Relaxed crystal structures

Hf2SiAsTe2 (P-4m2), relaxed in r2SCAN+D4:
{"group": "P-4m2", "cell": {"a": 3.711, "c": 10.115}, "sites": [["Hf", "2g", 0, 0.5, 0.2016], ["Si", "1a", 0, 0, 0], ["As", "1b", 0.5, 0.5, 0], ["Te", "2g", 0, 0.5, 0.6621]]}
